Relaxed surfaces of TiSiAs (P4/nmm)

Miller indices refer to the conventional cell with roughly a = 3.5 Å, c = 7.6 Å. A slab's termination, or an adsorbate's site, needn't be the most stable one. Unless it was free, the lattice is the bulk crystal's, which may come from another functional.

A (001) slab with CO added as an adsorbate (As16COSi16Ti16), relaxed in RPBE with the first 24 atoms held:
50
Lattice="7.003 0 0 0 7.003 0 0 0 28.7256" pbc="T T F"
As 2.626 2.626 6.276
As 6.128 2.626 6.276
As 2.626 6.128 6.276
As 6.128 6.128 6.276
Ti 0.875 0.875 7.096
Ti 4.377 0.875 7.096
Ti 0.875 4.377 7.096
Ti 4.377 4.377 7.096
Si 2.626 0.875 9.174
Si 6.128 0.875 9.174
Si 0.875 2.626 9.174
Si 4.377 2.626 9.174
Si 2.626 4.377 9.174
Si 6.128 4.377 9.174
Si 0.875 6.128 9.174
Si 4.377 6.128 9.174
Ti 2.626 2.626 11.199
Ti 6.128 2.626 11.199
Ti 2.626 6.128 11.199
Ti 6.128 6.128 11.199
As 0.875 0.875 12.194
As 4.377 0.875 12.194
As 0.875 4.377 12.194
As 4.377 4.377 12.194
As 2.627 2.626 14.047
As 6.127 2.626 14.039
As 2.626 6.128 14.039
As 6.128 6.128 14.045
Ti 0.879 0.88 15.034
Ti 4.373 0.879 15.034
Ti 0.879 4.372 15.034
Ti 4.373 4.373 15.034
Si 6.127 0.877 17.041
Si 6.127 4.375 17.041
Si 0.877 6.128 17.041
Si 4.375 6.128 17.041
Si 2.626 0.872 17.069
Si 0.872 2.626 17.069
Si 4.38 2.626 17.068
Si 2.626 4.38 17.069
Ti 6.128 2.626 19.119
Ti 2.625 6.128 19.119
Ti 6.128 6.128 19.084
Ti 2.626 2.626 19.264
As 0.848 0.849 19.933
As 4.403 0.849 19.929
As 0.848 4.403 19.933
As 4.403 4.403 19.929
C 2.628 2.626 21.4
O 2.629 2.626 22.557
